Relaxed surfaces of Sr2Ti6O13 (C2/m)

Miller indices refer to the conventional cell with roughly a = 15.2 Å, b = 3.8 Å, c = 9.2 Å, beta = 99.2°. A slab's termination, or an adsorbate's site, needn't be the most stable one. Unless it was free, the lattice is the bulk crystal's, which may come from another functional.

A (20-1) slab (52 O, 8 Sr and 24 Ti atoms), relaxed in r2SCAN:
84
Lattice="7.7765 0 0 1.9463 10.8751 0 0 0 26.5986" pbc="T T F"
O 3.889 7.221 7.769
O 7.777 7.221 7.769
O 3.889 1.425 8.041
O 7.777 1.425 8.041
Sr 1.944 5.771 8.547
Sr 5.833 5.771 8.547
Ti 1.946 10.59 8.749
Ti 5.834 10.59 8.749
O 3.89 10.287 8.791
O 7.778 10.287 8.791
O 3.888 4.247 9.079
O 7.776 4.247 9.079
Ti 3.889 8.262 9.154
Ti 7.777 8.262 9.154
O 1.945 8.606 9.244
O 5.833 8.606 9.244
Ti 3.887 2.508 9.5
Ti 7.775 2.508 9.5
O 1.943 2.283 9.957
O 5.832 2.284 9.957
O 3.889 6.835 10.368
O 7.777 6.835 10.368
O 3.886 0.514 10.531
O 7.774 0.514 10.532
Ti 1.942 0.189 10.877
Ti 5.83 0.189 10.877
O 1.944 4.976 11.048
O 5.832 4.976 11.048
Ti 3.888 5.144 11.249
Ti 7.776 5.144 11.249
O 3.888 9.382 11.401
O 7.776 9.382 11.401
O 3.888 3.13 11.558
O 7.776 3.13 11.558
Ti 1.944 3.1 11.89
Ti 5.832 3.1 11.89
Sr 1.944 7.961 12.248
Sr 5.832 7.961 12.248
O 1.943 1.226 12.452
O 5.831 1.226 12.452
O 3.888 5.919 12.906
O 7.777 5.919 12.906
O 1.944 3.55 13.692
O 5.832 3.55 13.692
O 3.89 8.243 14.146
O 7.778 8.243 14.146
Sr 3.889 1.509 14.351
Sr 7.777 1.509 14.351
Ti 3.889 6.369 14.709
Ti 7.777 6.369 14.709
O 1.945 6.34 15.041
O 5.833 6.34 15.041
O 1.945 0.088 15.198
O 5.833 0.088 15.198
Ti 1.945 4.326 15.349
Ti 5.833 4.326 15.349
O 3.889 4.494 15.551
O 7.777 4.494 15.551
Ti 3.891 9.281 15.721
Ti 7.779 9.281 15.722
O 1.947 8.956 16.067
O 5.835 8.956 16.067
O 1.944 2.634 16.23
O 5.832 2.634 16.23
O 3.889 7.186 16.642
O 7.778 7.186 16.642
Ti 1.945 6.961 17.099
Ti 5.834 6.961 17.099
O 3.888 0.863 17.355
O 7.776 0.863 17.355
Ti 1.944 1.208 17.445
Ti 5.832 1.208 17.445
O 1.945 5.223 17.519
O 5.833 5.223 17.519
Ti 1.945 9.755 17.85
Ti 5.833 9.755 17.85
O 3.889 10.058 17.808
O 7.777 10.058 17.808
Sr 3.888 3.699 18.052
Sr 7.777 3.699 18.052
O 1.944 8.045 18.558
O 5.832 8.045 18.558
O 1.944 2.249 18.829
O 5.832 2.249 18.829

A (20-1) slab with OH added as an adsorbate (1 H, 53 O, 8 Sr and 24 Ti atoms, net moment 1 μB), relaxed in r2SCAN with the first 42 atoms held:
86
Lattice="7.7765 0 0 1.9463 10.8751 0 0 0 26.5986" pbc="T T F"
O 3.889 7.221 6.519
O 7.777 7.221 6.519
O 3.889 1.425 6.791
O 7.777 1.425 6.791
Sr 1.944 5.771 7.297
Sr 5.833 5.771 7.297
O 3.89 10.287 7.541
O 7.778 10.287 7.541
Ti 1.946 10.59 7.499
Ti 5.834 10.59 7.499
O 3.888 4.247 7.829
O 7.776 4.247 7.829
Ti 3.889 8.262 7.904
Ti 7.777 8.262 7.904
O 1.945 8.606 7.994
O 5.833 8.606 7.994
Ti 3.887 2.508 8.25
Ti 7.775 2.508 8.25
O 1.943 2.283 8.707
O 5.832 2.284 8.707
O 3.889 6.835 9.118
O 7.777 6.835 9.118
O 3.886 0.514 9.281
O 7.774 0.514 9.282
Ti 1.942 0.189 9.627
Ti 5.83 0.189 9.627
O 1.944 4.976 9.798
O 5.832 4.976 9.798
Ti 3.888 5.144 9.999
Ti 7.776 5.144 9.999
O 3.888 9.382 10.151
O 7.776 9.382 10.151
O 3.888 3.13 10.308
O 7.776 3.13 10.308
Ti 1.944 3.1 10.64
Ti 5.832 3.1 10.64
Sr 1.944 7.961 10.998
Sr 5.832 7.961 10.998
O 1.943 1.226 11.202
O 5.831 1.226 11.202
O 3.888 5.919 11.656
O 7.777 5.919 11.656
O 1.941 3.568 12.431
O 5.825 3.568 12.432
O 7.774 8.244 12.903
O 3.871 8.254 12.901
Sr 3.875 1.513 13.103
Sr 7.764 1.495 13.164
Ti 3.88 6.318 13.462
Ti 7.768 6.301 13.467
O 1.936 6.336 13.75
O 5.823 6.336 13.757
O 1.957 0.049 13.939
O 5.793 0.044 13.931
Ti 1.937 4.319 14.114
Ti 5.816 4.317 14.114
O 7.764 4.424 14.299
O 3.878 4.469 14.286
Ti 3.847 9.242 14.445
Ti 7.794 9.239 14.44
O 1.993 2.589 14.947
O 5.76 2.586 14.946
O 1.931 8.97 14.925
O 5.822 8.962 14.916
O 7.765 7.146 15.368
O 3.875 7.164 15.363
Ti 1.934 6.977 15.837
Ti 5.818 6.961 15.859
O 7.76 0.858 15.987
O 3.872 0.799 16.182
Ti 1.9 1.151 16.162
Ti 5.844 1.151 16.16
O 1.94 5.202 16.194
O 5.807 5.187 16.209
O 3.814 10 16.511
O 7.821 9.998 16.505
Ti 5.819 9.734 16.731
Sr 3.868 3.611 16.782
Sr 7.759 3.686 16.8
Ti 1.929 9.758 16.991
O 1.933 7.953 17.354
O 5.82 7.957 17.352
O 1.874 2.206 17.545
O 5.867 2.2 17.549
O 1.912 10.513 18.633
H 7.68 0.572 18.855

A (20-1) slab with OH added as an adsorbate (1 H, 53 O, 8 Sr and 24 Ti atoms, net moment 1 μB), relaxed in r2SCAN with the first 42 atoms held:
86
Lattice="7.7765 0 0 1.9463 10.8751 0 0 0 26.5986" pbc="T T F"
O 3.889 7.221 6.519
O 7.777 7.221 6.519
O 3.889 1.425 6.791
O 7.777 1.425 6.791
Sr 1.944 5.771 7.297
Sr 5.833 5.771 7.297
O 3.89 10.287 7.541
O 7.778 10.287 7.541
Ti 1.946 10.59 7.499
Ti 5.834 10.59 7.499
O 3.888 4.247 7.829
O 7.776 4.247 7.829
Ti 3.889 8.262 7.904
Ti 7.777 8.262 7.904
O 1.945 8.606 7.994
O 5.833 8.606 7.994
Ti 3.887 2.508 8.25
Ti 7.775 2.508 8.25
O 1.943 2.283 8.707
O 5.832 2.284 8.707
O 3.889 6.835 9.118
O 7.777 6.835 9.118
O 3.886 0.514 9.281
O 7.774 0.514 9.282
Ti 1.942 0.189 9.627
Ti 5.83 0.189 9.627
O 1.944 4.976 9.798
O 5.832 4.976 9.798
Ti 3.888 5.144 9.999
Ti 7.776 5.144 9.999
O 3.888 9.382 10.151
O 7.776 9.382 10.151
O 3.888 3.13 10.308
O 7.776 3.13 10.308
Ti 1.944 3.1 10.64
Ti 5.832 3.1 10.64
Sr 1.944 7.961 10.998
Sr 5.832 7.961 10.998
O 1.943 1.226 11.202
O 5.831 1.226 11.202
O 3.888 5.919 11.656
O 7.777 5.919 11.656
O 5.856 3.547 12.447
O 1.931 3.557 12.444
O 3.882 8.306 12.816
O 7.779 8.275 12.879
Sr 3.88 1.541 13.12
Sr 7.775 1.568 13.089
Ti 3.954 6.326 13.488
Ti 7.724 6.304 13.451
O 5.839 6.346 13.56
O 1.931 6.344 13.74
O 5.864 0.098 13.904
O 1.889 0.089 13.968
Ti 1.942 4.347 14.123
Ti 5.837 4.381 14.105
O 3.889 4.468 14.265
O 7.787 4.477 14.323
Ti 3.873 9.231 14.348
Ti 7.776 9.288 14.369
O 5.825 9.146 14.812
O 1.92 9.025 14.869
O 1.953 2.618 14.977
O 5.811 2.62 14.985
O 3.818 7.273 15.259
O 7.804 7.2 15.386
Ti 2.071 6.967 15.779
O 3.882 0.85 16.131
O 7.77 0.837 16.177
Ti 1.934 1.189 16.176
Ti 5.835 1.214 16.188
O 2.026 5.202 16.154
O 5.805 5.195 16.229
O 7.734 10.026 16.515
Ti 5.801 9.755 16.562
O 3.902 10.032 16.559
Ti 6.591 6.717 16.713
Ti 1.933 9.739 16.687
Sr 3.901 3.662 16.78
Sr 7.821 3.665 16.935
O 1.917 7.998 17.324
O 5.827 8.172 17.491
O 1.966 2.213 17.578
O 5.827 2.226 17.593
O 7.66 5.953 18.045
H 8.364 6.559 18.327

A (20-1) slab (52 O, 8 Sr and 24 Ti atoms), relaxed in r2SCAN with the first 42 atoms held:
84
Lattice="7.7765 0 0 1.9463 10.8751 0 0 0 26.5986" pbc="T T F"
O 3.889 7.221 6.519
O 7.777 7.221 6.519
O 3.889 1.425 6.791
O 7.777 1.425 6.791
Sr 1.944 5.771 7.297
Sr 5.833 5.771 7.297
O 3.89 10.287 7.541
O 7.778 10.287 7.541
Ti 1.946 10.59 7.499
Ti 5.834 10.59 7.499
O 3.888 4.247 7.829
O 7.776 4.247 7.829
Ti 3.889 8.262 7.904
Ti 7.777 8.262 7.904
O 1.945 8.606 7.994
O 5.833 8.606 7.994
Ti 3.887 2.508 8.25
Ti 7.775 2.508 8.25
O 1.943 2.283 8.707
O 5.832 2.284 8.707
O 3.889 6.835 9.118
O 7.777 6.835 9.118
O 3.886 0.514 9.281
O 7.774 0.514 9.282
Ti 1.942 0.189 9.627
Ti 5.83 0.189 9.627
O 1.944 4.976 9.798
O 5.832 4.976 9.798
Ti 3.888 5.144 9.999
Ti 7.776 5.144 9.999
O 3.888 9.382 10.151
O 7.776 9.382 10.151
O 3.888 3.13 10.308
O 7.776 3.13 10.308
Ti 1.944 3.1 10.64
Ti 5.832 3.1 10.64
Sr 1.944 7.961 10.998
Sr 5.832 7.961 10.998
O 1.943 1.226 11.202
O 5.831 1.226 11.202
O 3.888 5.919 11.656
O 7.777 5.919 11.656
O 5.83 3.543 12.447
O 1.945 3.552 12.443
O 3.888 8.248 12.854
O 7.777 8.245 12.922
Sr 3.889 1.51 13.11
Sr 7.775 1.508 13.102
Ti 3.888 6.307 13.468
Ti 7.777 6.439 13.45
O 1.933 6.336 13.797
O 5.844 6.337 13.8
O 1.941 0.078 13.899
O 5.834 0.112 14.013
Ti 1.939 4.323 14.101
Ti 5.838 4.326 14.101
O 3.888 4.46 14.316
O 7.777 4.522 14.292
Ti 3.888 9.257 14.373
Ti 7.777 9.312 14.573
O 1.987 8.967 14.833
O 5.791 8.97 14.827
O 1.917 2.626 14.975
O 5.86 2.651 15.003
O 3.888 7.168 15.372
O 7.777 7.213 15.406
Ti 1.95 6.961 15.851
Ti 5.825 6.965 15.853
O 3.888 0.876 16.106
O 7.776 0.863 16.134
Ti 1.942 1.209 16.202
Ti 5.835 1.217 16.209
O 1.946 5.224 16.277
O 5.83 5.233 16.287
O 3.891 10.068 16.531
Ti 1.938 9.755 16.606
Ti 5.844 9.761 16.6
O 7.779 10.058 16.621
Sr 3.89 3.703 16.822
Sr 7.775 3.705 16.797
O 1.947 8.044 17.312
O 5.832 8.054 17.31
O 1.948 2.255 17.583
O 5.827 2.258 17.593

A (20-1) slab (52 O, 8 Sr and 24 Ti atoms), relaxed in HSE06+D4 with the first 42 atoms held:
84
Lattice="7.7765 0 0 1.9463 10.8751 0 0 0 26.5986" pbc="T T F"
O 3.889 7.221 6.519
O 7.777 7.221 6.519
O 3.889 1.425 6.791
O 7.777 1.425 6.791
Sr 1.944 5.771 7.297
Sr 5.833 5.771 7.297
O 3.89 10.287 7.541
O 7.778 10.287 7.541
Ti 1.946 10.59 7.499
Ti 5.834 10.59 7.499
O 3.888 4.247 7.829
O 7.776 4.247 7.829
Ti 3.889 8.262 7.904
Ti 7.777 8.262 7.904
O 1.945 8.606 7.994
O 5.833 8.606 7.994
Ti 3.887 2.508 8.25
Ti 7.775 2.508 8.25
O 1.943 2.283 8.707
O 5.832 2.284 8.707
O 3.889 6.835 9.118
O 7.777 6.835 9.118
O 3.886 0.514 9.281
O 7.774 0.514 9.282
Ti 1.942 0.189 9.627
Ti 5.83 0.189 9.627
O 1.944 4.976 9.798
O 5.832 4.976 9.798
Ti 3.888 5.144 9.999
Ti 7.776 5.144 9.999
O 3.888 9.382 10.151
O 7.776 9.382 10.151
O 3.888 3.13 10.308
O 7.776 3.13 10.308
Ti 1.944 3.1 10.64
Ti 5.832 3.1 10.64
Sr 1.944 7.961 10.998
Sr 5.832 7.961 10.998
O 1.943 1.226 11.202
O 5.831 1.226 11.202
O 3.888 5.919 11.656
O 7.777 5.919 11.656
O 1.945 3.553 12.453
O 5.833 3.553 12.453
O 3.89 8.247 12.883
O 7.778 8.247 12.883
Sr 3.887 1.433 13.101
Sr 7.775 1.433 13.101
Ti 3.89 6.287 13.48
Ti 7.778 6.287 13.48
O 1.945 6.243 13.832
O 5.834 6.243 13.832
O 1.943 0.009 13.916
O 5.832 0.009 13.916
Ti 1.944 4.259 14.104
Ti 5.832 4.259 14.104
O 3.889 4.407 14.295
O 7.777 4.408 14.295
Ti 3.89 9.204 14.406
Ti 7.778 9.204 14.406
O 1.945 2.576 14.939
O 5.833 2.576 14.939
O 1.946 8.938 14.867
O 5.834 8.938 14.867
O 3.89 7.144 15.361
O 7.778 7.144 15.361
Ti 1.945 6.907 15.857
Ti 5.833 6.907 15.857
O 3.888 0.825 16.067
O 7.776 0.825 16.067
Ti 1.944 1.124 16.152
Ti 5.832 1.124 16.152
O 1.945 5.161 16.261
O 5.833 5.161 16.261
O 3.89 10.04 16.498
O 7.778 10.04 16.498
Ti 1.946 9.699 16.701
Ti 5.834 9.699 16.701
Sr 3.888 3.624 16.798
Sr 7.777 3.624 16.798
O 1.946 7.93 17.318
O 5.834 7.93 17.318
O 1.944 2.156 17.53
O 5.832 2.156 17.53

A (20-1) slab (52 O, 8 Sr and 24 Ti atoms), relaxed in r2SCAN+U:
84
Lattice="7.7878 0 0 1.9475 10.8797 0 0 0 26.6507" pbc="T T F"
O 3.889 7.205 6.514
O 7.783 7.205 6.513
O 3.888 1.479 6.745
O 7.784 1.479 6.744
Sr 1.942 5.773 7.274
Sr 5.836 5.768 7.274
Ti 1.943 10.568 7.328
Ti 5.837 10.568 7.328
O 3.89 10.228 7.549
O 7.784 10.228 7.547
O 3.889 4.234 7.88
O 7.786 4.234 7.881
Ti 3.89 8.262 7.903
Ti 7.782 8.262 7.902
O 1.942 8.556 7.977
O 5.837 8.556 7.976
Ti 3.888 2.46 8.254
Ti 7.783 2.458 8.254
O 1.942 2.227 8.755
O 5.836 2.227 8.754
O 3.892 6.798 9.117
O 7.783 6.797 9.116
O 3.889 0.436 9.194
O 7.783 0.437 9.194
Ti 1.943 0.168 9.682
Ti 5.836 0.169 9.682
O 1.944 4.962 9.82
O 5.837 4.96 9.817
Ti 3.89 5.103 9.963
Ti 7.784 5.103 9.962
O 3.889 9.335 10.131
O 7.784 9.335 10.131
O 3.889 3.108 10.311
O 7.783 3.108 10.311
Ti 1.942 3.08 10.691
Ti 5.836 3.08 10.691
Sr 1.941 7.898 10.954
Sr 5.836 7.894 10.951
O 1.942 1.106 11.237
O 5.836 1.106 11.236
O 3.893 5.879 11.63
O 7.783 5.88 11.629
O 1.942 3.436 12.524
O 5.835 3.436 12.524
O 3.891 8.207 12.917
O 7.784 8.208 12.916
Sr 3.89 1.419 13.201
Sr 7.785 1.42 13.203
Ti 3.891 6.234 13.463
Ti 7.784 6.234 13.463
O 1.944 6.207 13.842
O 5.837 6.207 13.844
O 3.891 10.859 14.023
O 7.785 10.859 14.024
Ti 1.942 4.212 14.192
Ti 5.836 4.212 14.192
O 3.889 4.354 14.335
O 7.783 4.353 14.334
Ti 3.89 9.146 14.472
Ti 7.784 9.145 14.471
O 1.942 2.516 15.036
O 5.836 2.516 15.036
O 1.943 8.877 14.96
O 5.837 8.877 14.96
O 3.89 7.087 15.398
O 7.784 7.087 15.397
Ti 1.944 6.855 15.899
Ti 5.838 6.855 15.9
O 3.89 0.758 16.176
O 7.784 0.758 16.176
Ti 5.837 1.051 16.249
Ti 1.943 1.051 16.25
O 1.942 5.079 16.271
O 5.837 5.079 16.273
O 3.89 9.964 16.605
O 7.784 9.965 16.606
Ti 1.943 9.625 16.826
Ti 5.837 9.625 16.826
Sr 3.89 3.542 16.879
Sr 7.784 3.541 16.879
O 1.943 7.835 17.409
O 5.837 7.835 17.41
O 1.944 2.108 17.639
O 5.837 2.108 17.638

A (20-1) slab with H added as an adsorbate (1 H, 52 O, 8 Sr and 24 Ti atoms, net moment 1 μB), relaxed in r2SCAN+U with the first 26 atoms held:
85
Lattice="7.7878 0 0 1.9475 10.8797 0 0 0 26.6507" pbc="T T F"
O 3.889 7.205 6.514
O 7.783 7.205 6.513
O 3.888 1.479 6.745
O 7.784 1.479 6.744
Sr 1.942 5.773 7.274
Sr 5.836 5.768 7.274
Ti 1.943 10.568 7.328
Ti 5.837 10.568 7.328
O 3.89 10.228 7.549
O 7.784 10.228 7.547
O 3.889 4.234 7.88
O 7.786 4.234 7.881
Ti 3.89 8.262 7.903
Ti 7.782 8.262 7.902
O 1.942 8.556 7.977
O 5.837 8.556 7.976
Ti 3.888 2.46 8.254
Ti 7.783 2.458 8.254
O 1.942 2.227 8.755
O 5.836 2.227 8.754
O 3.892 6.798 9.117
O 7.783 6.797 9.116
O 3.889 0.436 9.194
O 7.783 0.437 9.194
Ti 1.943 0.168 9.682
Ti 5.836 0.169 9.682
O 1.942 4.968 9.822
O 5.838 4.96 9.831
Ti 3.894 5.104 9.97
Ti 7.78 5.107 9.97
O 3.89 9.334 10.125
O 7.781 9.333 10.123
O 3.897 3.102 10.328
O 7.774 3.104 10.33
Ti 1.942 3.093 10.686
Ti 5.835 3.086 10.723
Sr 1.947 7.891 10.922
Sr 5.834 7.895 10.929
O 1.945 1.1 11.241
O 5.835 1.087 11.247
O 3.889 5.916 11.626
O 7.786 5.936 11.621
O 1.935 3.425 12.527
O 5.833 3.397 12.527
O 3.911 8.268 12.928
O 7.814 8.299 12.92
Sr 3.865 1.458 13.118
Sr 7.809 1.48 13.131
Ti 3.912 6.288 13.455
Ti 7.801 6.257 13.457
O 1.963 6.239 13.853
O 5.851 6.273 13.86
O 1.949 0.038 14.048
O 5.848 0.054 14.181
Ti 1.954 4.249 14.184
Ti 5.842 4.254 14.238
O 3.894 4.382 14.319
O 7.805 4.398 14.345
Ti 7.804 9.116 14.496
Ti 3.908 9.197 14.485
O 1.961 8.918 14.984
O 5.857 8.931 14.973
O 1.953 2.558 15.061
O 5.893 2.601 15.161
O 3.903 7.122 15.402
O 7.807 7.157 15.392
Ti 1.978 6.875 15.904
Ti 5.839 6.878 15.9
Ti 5.866 0.956 16.041
O 3.92 0.788 16.204
O 7.795 0.775 16.242
Ti 1.966 1.067 16.256
O 1.962 5.104 16.278
O 5.856 5.128 16.317
O 3.91 9.985 16.613
O 7.803 9.959 16.738
Sr 3.911 3.546 16.824
Sr 7.813 3.554 16.84
Ti 1.963 9.631 16.864
Ti 5.862 9.639 16.851
O 1.984 7.837 17.427
O 5.827 7.856 17.421
O 1.97 2.117 17.656
O 5.856 2.18 17.784
H 5.859 1.71 18.62

A (20-1) slab with H added as an adsorbate (1 H, 52 O, 8 Sr and 24 Ti atoms, net moment 1 μB), relaxed in r2SCAN+U with the first 26 atoms held:
85
Lattice="7.7878 0 0 1.9475 10.8797 0 0 0 26.6507" pbc="T T F"
O 3.889 7.205 6.514
O 7.783 7.205 6.513
O 3.888 1.479 6.745
O 7.784 1.479 6.744
Sr 1.942 5.773 7.274
Sr 5.836 5.768 7.274
Ti 1.943 10.568 7.328
Ti 5.837 10.568 7.328
O 3.89 10.228 7.549
O 7.784 10.228 7.547
O 3.889 4.234 7.88
O 7.786 4.234 7.881
Ti 3.89 8.262 7.903
Ti 7.782 8.262 7.902
O 1.942 8.556 7.977
O 5.837 8.556 7.976
Ti 3.888 2.46 8.254
Ti 7.783 2.458 8.254
O 1.942 2.227 8.755
O 5.836 2.227 8.754
O 3.892 6.798 9.117
O 7.783 6.797 9.116
O 3.889 0.436 9.194
O 7.783 0.437 9.194
Ti 1.943 0.168 9.682
Ti 5.836 0.169 9.682
O 1.942 4.96 9.819
O 5.837 4.953 9.827
Ti 3.891 5.103 9.962
Ti 7.783 5.106 9.962
O 3.888 9.335 10.128
O 7.782 9.332 10.118
O 3.888 3.108 10.315
O 7.783 3.11 10.316
Ti 1.942 3.085 10.691
Ti 5.836 3.073 10.712
Sr 1.943 7.899 10.945
Sr 5.831 7.899 10.948
O 1.942 1.109 11.236
O 5.836 1.088 11.245
O 3.893 5.887 11.622
O 7.78 5.912 11.617
O 1.939 3.433 12.521
O 5.836 3.38 12.563
O 3.887 8.222 12.913
O 7.78 8.268 12.9
Sr 3.862 1.426 13.193
Sr 7.813 1.43 13.189
Ti 7.78 6.247 13.452
Ti 3.885 6.255 13.454
O 1.942 6.216 13.828
O 5.831 6.229 13.832
O 3.888 10.868 14.005
O 5.838 0.031 14.145
Ti 1.944 4.22 14.195
Ti 5.833 4.244 14.198
O 3.885 4.372 14.319
O 7.783 4.379 14.314
Ti 7.781 9.12 14.474
Ti 3.887 9.163 14.474
O 1.935 2.531 15.038
O 1.941 8.887 14.957
O 5.831 8.896 14.959
O 5.838 2.64 15.184
O 3.884 7.1 15.392
O 7.783 7.139 15.372
Ti 1.949 6.869 15.891
Ti 5.824 6.885 15.899
Ti 5.83 0.955 16.08
O 3.839 0.749 16.228
O 7.824 0.746 16.224
O 1.935 5.09 16.247
Ti 1.935 1.061 16.289
O 5.839 5.124 16.269
O 3.884 9.948 16.604
O 7.781 9.963 16.698
Sr 3.886 3.543 16.845
Sr 7.781 3.544 16.843
Ti 1.945 9.632 16.827
Ti 5.825 9.642 16.833
O 1.942 7.827 17.405
O 5.828 7.844 17.416
O 1.938 2.169 17.66
O 5.833 2.247 17.822
H 5.856 1.794 18.667

A (20-1) slab with H added as an adsorbate (1 H, 52 O, 8 Sr and 24 Ti atoms, net moment 1 μB), relaxed in r2SCAN+U with the first 26 atoms held:
85
Lattice="7.7878 0 0 1.9475 10.8797 0 0 0 26.6507" pbc="T T F"
O 3.889 7.205 6.514
O 7.783 7.205 6.513
O 3.888 1.479 6.745
O 7.784 1.479 6.744
Sr 1.942 5.773 7.274
Sr 5.836 5.768 7.274
Ti 1.943 10.568 7.328
Ti 5.837 10.568 7.328
O 3.89 10.228 7.549
O 7.784 10.228 7.547
O 3.889 4.234 7.88
O 7.786 4.234 7.881
Ti 3.89 8.262 7.903
Ti 7.782 8.262 7.902
O 1.942 8.556 7.977
O 5.837 8.556 7.976
Ti 3.888 2.46 8.254
Ti 7.783 2.458 8.254
O 1.942 2.227 8.755
O 5.836 2.227 8.754
O 3.892 6.798 9.117
O 7.783 6.797 9.116
O 3.889 0.436 9.194
O 7.783 0.437 9.194
Ti 1.943 0.168 9.682
Ti 5.836 0.169 9.682
O 1.942 4.966 9.824
O 5.837 4.958 9.815
Ti 3.89 5.1 9.96
Ti 7.783 5.101 9.963
O 3.89 9.336 10.128
O 7.783 9.335 10.127
O 3.886 3.105 10.311
O 7.784 3.106 10.315
Ti 1.942 3.086 10.699
Ti 5.835 3.08 10.687
Sr 1.942 7.891 10.943
Sr 5.835 7.886 10.939
O 1.945 1.108 11.237
O 5.836 1.101 11.238
O 3.902 5.879 11.627
O 7.769 5.883 11.631
O 1.941 3.445 12.52
O 5.824 3.416 12.524
O 3.877 8.214 12.903
O 7.788 8.22 12.907
Sr 3.884 1.418 13.191
Sr 7.787 1.432 13.181
Ti 3.892 6.233 13.459
Ti 7.778 6.234 13.465
O 1.941 6.208 13.807
O 5.833 6.21 13.822
O 3.874 10.858 14.02
O 7.797 10.868 14.048
Ti 1.934 4.216 14.212
Ti 5.83 4.22 14.176
O 7.772 4.348 14.316
O 3.886 4.351 14.33
Ti 3.895 9.143 14.458
Ti 7.774 9.137 14.463
O 1.934 2.489 15.006
O 1.936 8.876 14.999
O 5.837 8.924 14.951
O 5.839 2.529 15.052
O 3.945 7.125 15.364
O 7.723 7.128 15.393
Ti 1.966 6.821 15.821
Ti 5.84 6.869 15.892
O 3.891 0.766 16.172
O 7.777 0.761 16.194
Ti 1.956 1.062 16.241
Ti 5.818 1.066 16.246
O 1.917 5.011 16.233
O 5.831 5.093 16.273
O 3.895 9.979 16.616
O 7.788 9.965 16.646
Ti 5.84 9.636 16.827
Ti 1.94 9.721 16.805
Sr 7.773 3.547 16.861
Sr 3.888 3.559 16.863
O 5.743 7.856 17.425
O 1.948 2.118 17.629
O 5.826 2.109 17.645
O 2.263 7.925 17.607
H 3.196 7.825 17.848

A (20-1) slab with H added as an adsorbate (1 H, 52 O, 8 Sr and 24 Ti atoms, net moment 1 μB), relaxed in r2SCAN+U with the first 26 atoms held:
85
Lattice="7.7878 0 0 1.9475 10.8797 0 0 0 26.6507" pbc="T T F"
O 3.889 7.205 6.514
O 7.783 7.205 6.513
O 3.888 1.479 6.745
O 7.784 1.479 6.744
Sr 1.942 5.773 7.274
Sr 5.836 5.768 7.274
Ti 1.943 10.568 7.328
Ti 5.837 10.568 7.328
O 3.89 10.228 7.549
O 7.784 10.228 7.547
O 3.889 4.234 7.88
O 7.786 4.234 7.881
Ti 3.89 8.262 7.903
Ti 7.782 8.262 7.902
O 1.942 8.556 7.977
O 5.837 8.556 7.976
Ti 3.888 2.46 8.254
Ti 7.783 2.458 8.254
O 1.942 2.227 8.755
O 5.836 2.227 8.754
O 3.892 6.798 9.117
O 7.783 6.797 9.116
O 3.889 0.436 9.194
O 7.783 0.437 9.194
Ti 1.943 0.168 9.682
Ti 5.836 0.169 9.682
O 5.837 4.948 9.834
O 1.943 4.983 9.859
Ti 3.892 5.122 9.996
Ti 7.781 5.13 10.001
O 3.883 9.339 10.138
O 7.789 9.33 10.124
O 3.882 3.122 10.311
O 7.791 3.126 10.319
Ti 1.944 3.093 10.708
Ti 5.836 3.052 10.652
Sr 1.937 7.913 10.97
Sr 5.837 7.924 10.961
O 1.945 1.117 11.238
O 5.831 1.082 11.228
O 7.736 5.937 11.649
O 3.939 5.899 11.66
O 5.831 3.288 12.539
O 1.951 3.469 12.539
O 3.917 8.242 12.936
O 7.747 8.283 12.948
Sr 3.859 1.402 13.202
Sr 7.823 1.424 13.205
Ti 3.893 6.288 13.51
Ti 7.77 6.327 13.507
O 1.94 6.248 13.856
O 1.937 0.023 14.009
O 5.831 6.149 13.963
O 5.845 0.093 14.055
Ti 5.839 4.189 14.073
Ti 1.934 4.255 14.222
O 7.76 4.449 14.345
O 3.909 4.396 14.379
Ti 3.897 9.196 14.491
Ti 7.773 9.247 14.506
O 1.85 2.572 15.035
O 1.939 8.955 14.962
O 5.835 8.98 14.977
O 5.889 2.748 15.241
O 3.871 7.167 15.431
O 7.797 7.178 15.434
Ti 1.938 6.919 15.927
Ti 5.843 7.048 15.945
O 3.883 0.912 16.123
O 7.777 0.827 16.207
Ti 1.952 1.12 16.27
Ti 5.821 1.112 16.306
O 1.94 5.128 16.275
O 3.89 10.048 16.603
O 7.774 10.033 16.588
Ti 1.943 9.705 16.829
Sr 3.907 3.586 16.944
Sr 7.778 3.567 16.92
Ti 5.827 9.666 16.907
O 5.847 5.301 17.078
O 1.94 7.911 17.424
O 5.829 8.02 17.627
O 1.955 2.178 17.663
O 5.817 2.071 17.751
H 5.861 5.775 17.925
